Relaxed structures from a DFT study of these cases:
- a single Cu adatom on bare Si(100), with buckled dimers (p(2×2))
- a 2-atom Cu cluster on bare Si(100), with buckled dimers (p(2×2))
- a 3-atom Cu cluster on bare Si(100), with buckled dimers (p(2×2))
- a 4-atom Cu cluster on bare Si(100), with buckled dimers (p(2×2))
- a 5-atom Cu cluster on bare Si(100), with buckled dimers (p(2×2))
- a 6-atom Cu cluster on bare Si(100), with buckled dimers (p(2×2))

They can include metastable forms and reference structures, such as a clean host or a free molecule. Learned potentials proposed many of the starting structures, and made any amorphous part.

A clean slab (H16Si56), relaxed in r2SCAN+rVV10 with the first 32 atoms held:
72
Lattice="10.8715 0 0 0 10.8715 0 0 0 27.7" pbc="T T F"
H 0.814 0.797 2.007
H 6.227 0.815 2
H 1.92 1.904 2.007
H 7.338 1.927 2
H 3.515 3.532 2.007
H 8.969 3.509 2
H 4.622 4.638 2.007
H 10.08 4.621 2
H 6.25 6.233 2.007
H 0.791 6.251 2
H 7.356 7.34 2.007
H 1.903 7.362 2
H 3.533 8.945 2
H 8.951 8.968 2.007
H 4.644 10.056 2
H 10.057 10.074 2.007
Si 0 0 2.928
Si 5.436 0 2.928
Si 2.718 2.718 2.928
Si 8.154 2.718 2.928
Si 0 5.436 2.928
Si 5.436 5.436 2.928
Si 2.718 8.154 2.928
Si 8.154 8.154 2.928
Si 4.077 1.359 4.287
Si 9.513 1.359 4.287
Si 1.359 4.077 4.287
Si 6.795 4.077 4.287
Si 4.077 6.795 4.287
Si 9.513 6.795 4.287
Si 1.359 9.513 4.287
Si 6.795 9.513 4.287
Si 8.145 0.009 5.645
Si 5.484 2.67 5.642
Si 10.824 2.766 5.642
Si 2.709 5.445 5.645
Si 8.163 5.427 5.645
Si 0.048 8.106 5.642
Si 5.388 8.201 5.642
Si 2.727 10.863 5.645
Si 1.334 1.383 6.9
Si 4.101 4.052 6.9
Si 6.77 6.819 6.9
Si 9.537 9.488 6.9
Si 6.817 1.337 7.101
Si 9.49 4.099 7.101
Si 1.381 6.772 7.101
Si 4.055 9.535 7.101
Si 0 0 8.225
Si 2.718 2.718 8.225
Si 5.436 5.436 8.225
Si 8.154 8.154 8.225
Si 5.436 0 8.509
Si 8.154 2.718 8.509
Si 0 5.436 8.509
Si 2.718 8.154 8.509
Si 9.664 1.36 9.76
Si 4.078 1.51 9.76
Si 1.358 3.925 9.76
Si 6.643 4.076 9.76
Si 4.228 6.796 9.76
Si 9.513 6.946 9.76
Si 6.794 9.361 9.76
Si 1.208 9.512 9.76
Si 2.017 0.701 10.492
Si 3.418 4.735 10.492
Si 7.453 6.136 10.492
Si 8.854 10.171 10.492
Si 0.446 2.272 11.217
Si 4.99 3.164 11.217
Si 5.882 7.708 11.217
Si 10.426 8.599 11.217

A slab (CuH16Si56, net moment 1 μB), relaxed in r2SCAN+rVV10 with the first 32 atoms held:
73
Lattice="10.8715 0 0 0 10.8715 0 0 0 27.7" pbc="T T F"
H 0.814 0.798 2.007
H 6.227 0.815 2
H 1.92 1.904 2.007
H 7.338 1.927 2
H 3.515 3.532 2.007
H 8.969 3.509 2
H 4.622 4.638 2.007
H 10.08 4.621 2
H 6.25 6.233 2.007
H 0.791 6.251 2
H 7.356 7.34 2.007
H 1.903 7.362 2
H 3.533 8.945 2
H 8.951 8.968 2.007
H 4.644 10.056 2
H 10.057 10.074 2.007
Si 0 0 2.928
Si 5.436 0 2.928
Si 2.718 2.718 2.928
Si 8.154 2.718 2.928
Si 0 5.436 2.928
Si 5.436 5.436 2.928
Si 2.718 8.154 2.928
Si 8.154 8.154 2.928
Si 4.077 1.359 4.287
Si 9.513 1.359 4.287
Si 1.359 4.077 4.287
Si 6.795 4.077 4.287
Si 4.077 6.795 4.287
Si 9.513 6.795 4.287
Si 1.359 9.513 4.287
Si 6.795 9.513 4.287
Si 8.143 0.012 5.65
Si 5.48 2.683 5.648
Si 10.83 2.755 5.648
Si 8.166 5.411 5.642
Si 0.048 8.113 5.637
Si 5.395 8.195 5.642
Si 2.715 5.444 5.653
Si 2.718 10.868 5.654
Si 1.326 1.376 6.932
Si 4.106 4.064 6.927
Si 6.781 6.803 6.89
Si 9.552 9.5 6.898
Si 6.81 1.35 7.096
Si 9.484 4.077 7.098
Si 1.375 6.777 7.086
Si 4.061 9.539 7.087
Si 2.721 2.724 8.245
Si 8.151 8.157 8.176
Si 10.815 0.036 8.269
Si 5.438 5.472 8.263
Si 5.436 0 8.492
Si 8.154 2.704 8.531
Si 0.011 5.416 8.481
Si 2.71 8.164 8.484
Si 9.482 6.887 9.699
Si 6.904 9.432 9.652
Si 1.258 9.56 9.738
Si 9.591 1.309 9.823
Si 4.084 1.502 9.768
Si 1.337 3.927 9.773
Si 6.637 4.058 9.775
Si 4.161 6.805 9.777
Si 2.005 0.75 10.51
Si 3.381 4.733 10.507
Si 7.466 6.089 10.513
Si 10.237 8.772 10.87
Si 5.902 7.74 11.086
Si 8.557 10.45 11.083
Si 0.399 2.288 11.216
Si 4.973 3.165 11.231
Cu 6.875 9.457 12.174

A slab (CuH16Si56, net moment 1 μB), relaxed in r2SCAN+rVV10 with the first 32 atoms held:
73
Lattice="10.8715 0 0 0 10.8715 0 0 0 27.7" pbc="T T F"
H 0.814 0.798 2.007
H 6.227 0.815 2
H 1.92 1.904 2.007
H 7.338 1.927 2
H 3.515 3.532 2.007
H 8.969 3.509 2
H 4.622 4.638 2.007
H 10.08 4.621 2
H 6.25 6.233 2.007
H 0.791 6.251 2
H 7.356 7.34 2.007
H 1.903 7.362 2
H 3.533 8.945 2
H 8.951 8.968 2.007
H 4.644 10.056 2
H 10.057 10.074 2.007
Si 0 0 2.928
Si 5.436 0 2.928
Si 2.718 2.718 2.928
Si 8.154 2.718 2.928
Si 0 5.436 2.928
Si 5.436 5.436 2.928
Si 2.718 8.154 2.928
Si 8.154 8.154 2.928
Si 4.077 1.359 4.287
Si 9.513 1.359 4.287
Si 1.359 4.077 4.287
Si 6.795 4.077 4.287
Si 4.077 6.795 4.287
Si 9.513 6.795 4.287
Si 1.359 9.513 4.287
Si 6.795 9.513 4.287
Si 8.152 0.006 5.648
Si 5.474 2.679 5.641
Si 10.83 2.755 5.636
Si 8.159 5.425 5.648
Si 2.703 5.462 5.637
Si 0.04 8.119 5.646
Si 5.394 8.187 5.646
Si 2.733 10.856 5.644
Si 1.327 1.365 6.899
Si 4.087 4.072 6.891
Si 6.766 6.803 6.925
Si 9.54 9.496 6.93
Si 6.811 1.335 7.085
Si 9.501 4.093 7.086
Si 1.385 6.794 7.097
Si 4.064 9.522 7.096
Si 2.716 2.718 8.178
Si 8.149 8.147 8.242
Si 5.427 5.405 8.256
Si 0.053 10.834 8.262
Si 8.164 2.708 8.48
Si 10.862 5.456 8.481
Si 2.718 8.166 8.524
Si 5.442 10.868 8.491
Si 3.974 1.448 9.645
Si 9.613 1.304 9.735
Si 1.397 3.987 9.703
Si 6.713 4.082 9.763
Si 4.236 6.815 9.772
Si 9.53 6.95 9.769
Si 6.795 9.367 9.768
Si 1.271 9.556 9.813
Si 3.412 4.787 10.506
Si 7.483 6.152 10.497
Si 8.872 10.115 10.504
Si 0.633 2.098 10.86
Si 2.295 0.421 11.038
Si 4.983 3.159 11.072
Si 5.897 7.708 11.222
Si 10.469 8.581 11.207
Cu 4.001 1.413 12.093

A slab (CuH16Si56, net moment 1 μB), relaxed in r2SCAN+rVV10 with the first 32 atoms held:
73
Lattice="10.8715 0 0 0 10.8715 0 0 0 27.7" pbc="T T F"
H 0.814 0.798 2.007
H 6.227 0.815 2
H 1.92 1.904 2.007
H 7.338 1.927 2
H 3.515 3.532 2.007
H 8.969 3.509 2
H 4.622 4.638 2.007
H 10.08 4.621 2
H 6.25 6.233 2.007
H 0.791 6.251 2
H 7.356 7.34 2.007
H 1.903 7.362 2
H 3.533 8.945 2
H 8.951 8.968 2.007
H 4.644 10.056 2
H 10.057 10.074 2.007
Si 0 0 2.928
Si 5.436 0 2.928
Si 2.718 2.718 2.928
Si 8.154 2.718 2.928
Si 0 5.436 2.928
Si 5.436 5.436 2.928
Si 2.718 8.154 2.928
Si 8.154 8.154 2.928
Si 4.077 1.359 4.287
Si 9.513 1.359 4.287
Si 1.359 4.077 4.287
Si 6.795 4.077 4.287
Si 4.077 6.795 4.287
Si 9.513 6.795 4.287
Si 1.359 9.513 4.287
Si 6.795 9.513 4.287
Si 8.14 0.014 5.645
Si 5.479 2.684 5.646
Si 10.832 2.753 5.645
Si 2.713 5.447 5.648
Si 8.169 5.41 5.637
Si 0.043 8.117 5.637
Si 5.398 8.194 5.64
Si 2.72 10.866 5.648
Si 1.331 1.374 6.929
Si 4.106 4.068 6.925
Si 6.786 6.802 6.891
Si 9.545 9.506 6.901
Si 6.809 1.349 7.097
Si 9.487 4.078 7.097
Si 1.372 6.778 7.086
Si 4.061 9.537 7.084
Si 2.722 2.723 8.239
Si 8.157 8.153 8.181
Si 10.821 0.036 8.264
Si 5.444 5.467 8.255
Si 5.431 0.002 8.491
Si 8.156 2.705 8.524
Si 0.011 5.415 8.481
Si 2.708 8.164 8.48
Si 6.899 9.424 9.647
Si 9.478 6.883 9.705
Si 1.261 9.567 9.737
Si 9.602 1.315 9.813
Si 4.076 1.504 9.765
Si 1.344 3.919 9.768
Si 6.637 4.058 9.769
Si 4.16 6.789 9.763
Si 2 0.756 10.503
Si 3.39 4.718 10.497
Si 7.46 6.085 10.504
Si 10.241 8.772 10.863
Si 8.58 10.448 11.036
Si 5.89 7.711 11.072
Si 0.405 2.289 11.207
Si 4.976 3.163 11.215
Cu 6.882 9.449 12.098

A clean slab (H16Si56), relaxed in PBEsol with the first 32 atoms held:
72
Lattice="10.8715 0 0 0 10.8715 0 0 0 27.7" pbc="T T F"
H 0.814 0.797 2.007
H 6.227 0.815 2
H 1.92 1.904 2.007
H 7.338 1.927 2
H 3.515 3.532 2.007
H 8.969 3.509 2
H 4.622 4.638 2.007
H 10.08 4.621 2
H 6.25 6.233 2.007
H 0.791 6.251 2
H 7.356 7.34 2.007
H 1.903 7.362 2
H 3.533 8.945 2
H 8.951 8.968 2.007
H 4.644 10.056 2
H 10.057 10.074 2.007
Si 0 0 2.928
Si 5.436 0 2.928
Si 2.718 2.718 2.928
Si 8.154 2.718 2.928
Si 0 5.436 2.928
Si 5.436 5.436 2.928
Si 2.718 8.154 2.928
Si 8.154 8.154 2.928
Si 4.077 1.359 4.287
Si 9.513 1.359 4.287
Si 1.359 4.077 4.287
Si 6.795 4.077 4.287
Si 4.077 6.795 4.287
Si 9.513 6.795 4.287
Si 1.359 9.513 4.287
Si 6.795 9.513 4.287
Si 8.146 0.008 5.641
Si 5.487 2.666 5.639
Si 10.82 2.769 5.639
Si 2.71 5.444 5.641
Si 8.162 5.428 5.641
Si 0.052 8.102 5.639
Si 5.384 8.205 5.639
Si 2.726 10.864 5.641
Si 1.333 1.385 6.894
Si 4.103 4.051 6.894
Si 6.769 6.82 6.894
Si 9.538 9.487 6.894
Si 6.821 1.333 7.094
Si 9.487 4.103 7.094
Si 1.385 6.769 7.094
Si 4.051 9.539 7.094
Si 0 0 8.219
Si 2.718 2.718 8.219
Si 5.436 5.436 8.219
Si 8.154 8.154 8.219
Si 5.436 0 8.495
Si 8.154 2.718 8.495
Si 0 5.436 8.495
Si 2.718 8.154 8.495
Si 9.673 1.373 9.746
Si 4.091 1.52 9.746
Si 1.345 3.916 9.746
Si 6.634 4.063 9.746
Si 4.238 6.809 9.746
Si 9.527 6.955 9.746
Si 6.78 9.352 9.746
Si 1.198 9.498 9.746
Si 2.009 0.709 10.429
Si 3.427 4.727 10.429
Si 7.445 6.145 10.429
Si 8.863 10.163 10.429
Si 0.45 2.268 11.221
Si 4.986 3.168 11.221
Si 5.886 7.704 11.221
Si 10.422 8.604 11.221

A slab (CuH16Si56, net moment 1 μB), relaxed in PBEsol with the first 32 atoms held:
73
Lattice="10.8715 0 0 0 10.8715 0 0 0 27.7" pbc="T T F"
H 0.814 0.798 2.007
H 6.227 0.815 2
H 1.92 1.904 2.007
H 7.338 1.927 2
H 3.515 3.532 2.007
H 8.969 3.509 2
H 4.622 4.638 2.007
H 10.08 4.621 2
H 6.25 6.233 2.007
H 0.791 6.251 2
H 7.356 7.34 2.007
H 1.903 7.362 2
H 3.533 8.945 2
H 8.951 8.968 2.007
H 4.644 10.056 2
H 10.057 10.074 2.007
Si 0 0 2.928
Si 5.436 0 2.928
Si 2.718 2.718 2.928
Si 8.154 2.718 2.928
Si 0 5.436 2.928
Si 5.436 5.436 2.928
Si 2.718 8.154 2.928
Si 8.154 8.154 2.928
Si 4.077 1.359 4.287
Si 9.513 1.359 4.287
Si 1.359 4.077 4.287
Si 6.795 4.077 4.287
Si 4.077 6.795 4.287
Si 9.513 6.795 4.287
Si 1.359 9.513 4.287
Si 6.795 9.513 4.287
Si 8.152 0.007 5.643
Si 5.472 2.68 5.636
Si 10.829 2.755 5.635
Si 8.157 5.427 5.644
Si 2.701 5.463 5.631
Si 0.041 8.121 5.641
Si 5.393 8.188 5.645
Si 2.732 10.858 5.64
Si 1.328 1.362 6.901
Si 4.082 4.072 6.886
Si 6.765 6.8 6.927
Si 9.542 9.502 6.926
Si 6.809 1.335 7.072
Si 9.497 4.096 7.074
Si 1.386 6.795 7.085
Si 4.06 9.526 7.089
Si 2.708 2.724 8.178
Si 8.15 8.152 8.234
Si 5.42 5.404 8.255
Si 0.049 10.839 8.267
Si 8.152 2.717 8.456
Si 10.847 5.471 8.457
Si 2.714 8.168 8.507
Si 5.443 10.87 8.476
Si 3.991 1.459 9.63
Si 9.574 1.308 9.725
Si 1.392 4.028 9.685
Si 6.786 9.364 9.749
Si 6.709 4.08 9.75
Si 4.247 6.84 9.751
Si 9.544 6.97 9.757
Si 1.247 9.526 9.799
Si 7.478 6.171 10.429
Si 8.884 10.091 10.444
Si 3.421 4.804 10.453
Si 0.668 2.065 10.713
Si 2.293 0.403 10.986
Si 4.974 3.174 11.061
Si 5.903 7.712 11.219
Si 10.474 8.573 11.241
Cu 3.917 1.482 12.081

A clean slab (H16Si56), relaxed in rev-vdW-DF2 with the first 32 atoms held:
72
Lattice="10.8715 0 0 0 10.8715 0 0 0 27.7" pbc="T T F"
H 0.814 0.797 2.007
H 6.227 0.815 2
H 1.92 1.904 2.007
H 7.338 1.927 2
H 3.515 3.532 2.007
H 8.969 3.509 2
H 4.622 4.638 2.007
H 10.08 4.621 2
H 6.25 6.233 2.007
H 0.791 6.251 2
H 7.356 7.34 2.007
H 1.903 7.362 2
H 3.533 8.945 2
H 8.951 8.968 2.007
H 4.644 10.056 2
H 10.057 10.074 2.007
Si 0 0 2.928
Si 5.436 0 2.928
Si 2.718 2.718 2.928
Si 8.154 2.718 2.928
Si 0 5.436 2.928
Si 5.436 5.436 2.928
Si 2.718 8.154 2.928
Si 8.154 8.154 2.928
Si 4.077 1.359 4.287
Si 9.513 1.359 4.287
Si 1.359 4.077 4.287
Si 6.795 4.077 4.287
Si 4.077 6.795 4.287
Si 9.513 6.795 4.287
Si 1.359 9.513 4.287
Si 6.795 9.513 4.287
Si 8.145 0.009 5.654
Si 5.483 2.671 5.653
Si 10.825 2.765 5.653
Si 2.709 5.444 5.654
Si 8.162 5.427 5.654
Si 0.047 8.107 5.653
Si 5.389 8.201 5.653
Si 2.726 10.863 5.654
Si 1.336 1.382 6.922
Si 4.1 4.053 6.922
Si 6.771 6.818 6.922
Si 9.536 9.489 6.922
Si 6.818 1.336 7.116
Si 9.49 4.1 7.116
Si 1.382 6.772 7.116
Si 4.054 9.536 7.116
Si 0 0 8.258
Si 2.718 2.718 8.258
Si 5.436 5.436 8.258
Si 8.154 8.154 8.258
Si 5.436 0 8.53
Si 8.154 2.718 8.53
Si 0 5.436 8.53
Si 2.718 8.154 8.53
Si 9.665 1.369 9.798
Si 4.087 1.512 9.798
Si 1.349 3.924 9.798
Si 6.642 4.067 9.798
Si 4.229 6.804 9.798
Si 9.522 6.947 9.798
Si 6.785 9.36 9.798
Si 1.206 9.503 9.798
Si 2.018 0.7 10.535
Si 3.418 4.736 10.535
Si 7.454 6.136 10.535
Si 8.854 10.172 10.535
Si 0.433 2.284 11.295
Si 5.002 3.151 11.295
Si 5.869 7.72 11.295
Si 10.438 8.587 11.295

A slab (CuH16Si56, net moment 1 μB), relaxed in rev-vdW-DF2 with the first 32 atoms held:
73
Lattice="10.8715 0 0 0 10.8715 0 0 0 27.7" pbc="T T F"
H 0.814 0.798 2.007
H 6.227 0.815 2
H 1.92 1.904 2.007
H 7.338 1.927 2
H 3.515 3.532 2.007
H 8.969 3.509 2
H 4.622 4.638 2.007
H 10.08 4.621 2
H 6.25 6.233 2.007
H 0.791 6.251 2
H 7.356 7.34 2.007
H 1.903 7.362 2
H 3.533 8.945 2
H 8.951 8.968 2.007
H 4.644 10.056 2
H 10.057 10.074 2.007
Si 0 0 2.928
Si 5.436 0 2.928
Si 2.718 2.718 2.928
Si 8.154 2.718 2.928
Si 0 5.436 2.928
Si 5.436 5.436 2.928
Si 2.718 8.154 2.928
Si 8.154 8.154 2.928
Si 4.077 1.359 4.287
Si 9.513 1.359 4.287
Si 1.359 4.077 4.287
Si 6.795 4.077 4.287
Si 4.077 6.795 4.287
Si 9.513 6.795 4.287
Si 1.359 9.513 4.287
Si 6.795 9.513 4.287
Si 10.83 2.754 5.647
Si 2.702 5.463 5.646
Si 8.152 0.007 5.657
Si 5.472 2.68 5.65
Si 8.159 5.426 5.657
Si 0.039 8.121 5.656
Si 5.395 8.186 5.658
Si 2.731 10.859 5.656
Si 1.327 1.367 6.926
Si 4.085 4.075 6.911
Si 6.77 6.803 6.949
Si 9.542 9.502 6.952
Si 6.81 1.335 7.099
Si 9.499 4.094 7.101
Si 1.385 6.795 7.112
Si 4.062 9.522 7.114
Si 2.715 2.723 8.212
Si 5.43 5.403 8.287
Si 8.152 8.153 8.272
Si 0.056 10.835 8.301
Si 8.159 2.71 8.501
Si 10.855 5.461 8.502
Si 2.714 8.165 8.549
Si 5.441 10.87 8.513
Si 3.981 1.451 9.682
Si 1.385 4 9.746
Si 9.598 1.307 9.776
Si 6.709 4.072 9.807
Si 4.237 6.817 9.802
Si 9.537 6.958 9.808
Si 6.786 9.367 9.804
Si 1.265 9.543 9.857
Si 7.483 6.151 10.542
Si 3.406 4.789 10.563
Si 8.869 10.111 10.557
Si 0.634 2.094 10.892
Si 2.313 0.416 11.076
Si 4.98 3.132 11.136
Si 5.882 7.719 11.289
Si 10.483 8.566 11.3
Cu 3.985 1.405 12.236

A slab (Cu2H16Si56), relaxed in r2SCAN+rVV10 with the first 32 atoms held:
74
Lattice="10.8715 0 0 0 10.8715 0 0 0 27.7" pbc="T T F"
H 0.814 0.798 2.007
H 6.227 0.815 2
H 1.92 1.904 2.007
H 7.338 1.927 2
H 3.515 3.532 2.007
H 8.969 3.509 2
H 4.622 4.638 2.007
H 10.08 4.621 2
H 6.25 6.233 2.007
H 0.791 6.251 2
H 7.356 7.34 2.007
H 1.903 7.362 2
H 3.533 8.945 2
H 8.951 8.968 2.007
H 4.644 10.056 2
H 10.057 10.074 2.007
Si 0 0 2.928
Si 5.436 0 2.928
Si 2.718 2.718 2.928
Si 8.154 2.718 2.928
Si 0 5.436 2.928
Si 5.436 5.436 2.928
Si 2.718 8.154 2.928
Si 8.154 8.154 2.928
Si 4.077 1.359 4.287
Si 9.513 1.359 4.287
Si 1.359 4.077 4.287
Si 6.795 4.077 4.287
Si 4.077 6.795 4.287
Si 9.513 6.795 4.287
Si 1.359 9.513 4.287
Si 6.795 9.513 4.287
Si 8.137 0.02 5.647
Si 10.831 2.751 5.636
Si 8.156 5.434 5.647
Si 0.046 8.121 5.646
Si 5.384 8.199 5.64
Si 2.731 10.855 5.65
Si 5.469 2.675 5.652
Si 2.726 5.442 5.659
Si 1.342 1.37 6.903
Si 4.118 4.062 6.947
Si 6.749 6.817 6.904
Si 9.52 9.499 6.903
Si 6.778 1.315 7.103
Si 9.494 4.086 7.069
Si 1.419 6.814 7.089
Si 4.062 9.531 7.105
Si 2.703 2.706 8.239
Si 8.118 8.187 8.201
Si 0.016 10.85 8.239
Si 5.473 5.425 8.287
Si 0.016 5.466 8.411
Si 8.123 2.707 8.455
Si 2.779 8.16 8.558
Si 5.41 10.839 8.559
Si 9.446 6.896 9.571
Si 9.603 1.348 9.688
Si 1.362 4.01 9.691
Si 4.034 1.498 9.818
Si 6.717 4.083 9.755
Si 4.315 6.812 9.837
Si 6.753 9.29 9.821
Si 1.275 9.563 9.807
Si 3.437 4.766 10.48
Si 8.777 10.187 10.491
Si 1.97 0.781 10.67
Si 7.859 5.774 10.944
Si 0.246 2.487 11.127
Si 10.396 8.578 11.061
Si 5.012 3.183 11.167
Si 6.052 7.555 11.354
Cu 9.561 4.208 11.797
Cu 9.707 6.626 12.012

A slab (Cu2H16Si56), relaxed in r2SCAN+rVV10 with the first 32 atoms held:
74
Lattice="10.8715 0 0 0 10.8715 0 0 0 27.7" pbc="T T F"
H 0.814 0.798 2.007
H 6.227 0.815 2
H 1.92 1.904 2.007
H 7.338 1.927 2
H 3.515 3.532 2.007
H 8.969 3.509 2
H 4.622 4.638 2.007
H 10.08 4.621 2
H 6.25 6.233 2.007
H 0.791 6.251 2
H 7.356 7.34 2.007
H 1.903 7.362 2
H 3.533 8.945 2
H 8.951 8.968 2.007
H 4.644 10.056 2
H 10.057 10.074 2.007
Si 0 0 2.928
Si 5.436 0 2.928
Si 2.718 2.718 2.928
Si 8.154 2.718 2.928
Si 0 5.436 2.928
Si 5.436 5.436 2.928
Si 2.718 8.154 2.928
Si 8.154 8.154 2.928
Si 4.077 1.359 4.287
Si 9.513 1.359 4.287
Si 1.359 4.077 4.287
Si 6.795 4.077 4.287
Si 4.077 6.795 4.287
Si 9.513 6.795 4.287
Si 1.359 9.513 4.287
Si 6.795 9.513 4.287
Si 5.477 2.68 5.644
Si 10.837 2.761 5.647
Si 2.698 5.447 5.645
Si 0.037 8.112 5.649
Si 5.393 8.2 5.643
Si 8.161 5.429 5.653
Si 2.727 10.868 5.654
Si 8.152 10.869 5.652
Si 1.344 1.385 6.925
Si 4.093 4.067 6.904
Si 6.779 6.833 6.91
Si 9.528 9.476 6.936
Si 6.817 1.335 7.078
Si 9.503 4.096 7.092
Si 1.367 6.77 7.094
Si 4.056 9.53 7.093
Si 0.006 0 8.249
Si 5.424 5.451 8.21
Si 2.747 2.722 8.26
Si 8.17 8.117 8.28
Si 8.167 2.7 8.473
Si 10.865 5.438 8.519
Si 2.704 8.155 8.493
Si 5.452 10.862 8.488
Si 6.684 4.111 9.632
Si 4.207 6.813 9.741
Si 4.076 1.437 9.767
Si 9.661 1.367 9.77
Si 1.344 3.929 9.772
Si 9.489 6.895 9.8
Si 6.814 9.394 9.759
Si 1.208 9.486 9.778
Si 2.006 0.664 10.508
Si 3.37 4.785 10.491
Si 8.874 10.171 10.499
Si 7.631 5.916 10.865
Si 4.98 3.179 11.097
Si 5.881 7.723 11.138
Si 0.446 2.267 11.234
Si 10.421 8.575 11.218
Cu 6.704 4.217 12.126
Cu 6.686 6.492 12.847

A slab (Cu2H16Si56), relaxed in r2SCAN+rVV10 with the first 32 atoms held:
74
Lattice="10.8715 0 0 0 10.8715 0 0 0 27.7" pbc="T T F"
H 0.814 0.798 2.007
H 6.227 0.815 2
H 1.92 1.904 2.007
H 7.338 1.927 2
H 3.515 3.532 2.007
H 8.969 3.509 2
H 4.622 4.638 2.007
H 10.08 4.621 2
H 6.25 6.233 2.007
H 0.791 6.251 2
H 7.356 7.34 2.007
H 1.903 7.362 2
H 3.533 8.945 2
H 8.951 8.968 2.007
H 4.644 10.056 2
H 10.057 10.074 2.007
Si 0 0 2.928
Si 5.436 0 2.928
Si 2.718 2.718 2.928
Si 8.154 2.718 2.928
Si 0 5.436 2.928
Si 5.436 5.436 2.928
Si 2.718 8.154 2.928
Si 8.154 8.154 2.928
Si 4.077 1.359 4.287
Si 9.513 1.359 4.287
Si 1.359 4.077 4.287
Si 6.795 4.077 4.287
Si 4.077 6.795 4.287
Si 9.513 6.795 4.287
Si 1.359 9.513 4.287
Si 6.795 9.513 4.287
Si 8.132 0.023 5.649
Si 10.839 2.738 5.644
Si 0.026 8.129 5.645
Si 5.416 8.186 5.644
Si 5.476 2.678 5.652
Si 2.715 5.439 5.651
Si 8.158 5.425 5.65
Si 2.729 10.868 5.65
Si 1.355 1.384 6.933
Si 4.101 4.054 6.922
Si 6.77 6.799 6.933
Si 9.517 9.509 6.901
Si 6.806 1.348 7.115
Si 9.441 4.021 7.069
Si 1.37 6.784 7.072
Si 4.133 9.585 7.069
Si 10.851 0.003 8.232
Si 8.151 8.174 8.232
Si 2.717 2.729 8.262
Si 5.425 5.437 8.262
Si 10.784 5.346 8.458
Si 2.808 8.241 8.458
Si 5.459 0.044 8.577
Si 8.11 2.695 8.577
Cu 1.875 6.277 9.423
Si 9.47 6.872 9.694
Si 1.283 9.555 9.694
Si 9.649 1.316 9.819
Si 4.086 1.58 9.836
Si 1.398 3.928 9.751
Si 6.574 4.069 9.836
Si 4.226 6.756 9.752
Si 6.838 9.377 9.819
Si 2.026 0.751 10.512
Si 7.402 6.128 10.512
Si 8.92 10.106 10.647
Si 10.644 8.382 11.112
Si 0.434 2.314 11.219
Si 2.992 5.162 11.17
Si 5.84 7.72 11.219
Si 4.819 3.335 11.347
Cu 1.383 6.771 11.848

A slab (Cu2H16Si56), relaxed in r2SCAN+rVV10 with the first 32 atoms held:
74
Lattice="10.8715 0 0 0 10.8715 0 0 0 27.7" pbc="T T F"
H 0.814 0.798 2.007
H 6.227 0.815 2
H 1.92 1.904 2.007
H 7.338 1.927 2
H 3.515 3.532 2.007
H 8.969 3.509 2
H 4.622 4.638 2.007
H 10.08 4.621 2
H 6.25 6.233 2.007
H 0.791 6.251 2
H 7.356 7.34 2.007
H 1.903 7.362 2
H 3.533 8.945 2
H 8.951 8.968 2.007
H 4.644 10.056 2
H 10.057 10.074 2.007
Si 0 0 2.928
Si 5.436 0 2.928
Si 2.718 2.718 2.928
Si 8.154 2.718 2.928
Si 0 5.436 2.928
Si 5.436 5.436 2.928
Si 2.718 8.154 2.928
Si 8.154 8.154 2.928
Si 4.077 1.359 4.287
Si 9.513 1.359 4.287
Si 1.359 4.077 4.287
Si 6.795 4.077 4.287
Si 4.077 6.795 4.287
Si 9.513 6.795 4.287
Si 1.359 9.513 4.287
Si 6.795 9.513 4.287
Si 5.479 2.669 5.636
Si 10.838 2.746 5.649
Si 8.177 5.411 5.641
Si 2.701 5.452 5.637
Si 0.023 8.12 5.639
Si 5.41 8.193 5.645
Si 2.735 0.003 5.65
Si 8.135 0.013 5.651
Si 1.348 1.378 6.94
Si 4.086 4.044 6.881
Si 6.806 6.809 6.904
Si 9.514 9.494 6.922
Si 6.808 1.349 7.11
Si 9.473 4.054 7.098
Si 1.358 6.785 7.072
Si 4.101 9.569 7.085
Si 10.84 0.014 8.236
Si 5.448 5.415 8.163
Si 2.696 2.773 8.254
Si 8.11 8.183 8.264
Si 2.73 8.194 8.409
Si 10.841 5.415 8.454
Si 5.464 0.035 8.559
Si 8.153 2.667 8.557
Si 4.178 6.749 9.555
Si 1.338 3.984 9.742
Si 9.505 6.908 9.709
Si 1.257 9.532 9.686
Si 9.633 1.245 9.827
Si 4.029 1.532 9.791
Si 6.644 4.111 9.761
Si 6.902 9.456 9.841
Si 1.961 0.738 10.487
Si 7.462 6.144 10.51
Si 2.962 5.219 10.918
Si 4.715 3.465 10.984
Si 8.827 10.222 11.02
Si 5.834 7.73 11.054
Si 10.597 8.458 11.124
Si 0.411 2.31 11.155
Cu 1.424 6.934 11.805
Cu 3.861 7.048 11.962
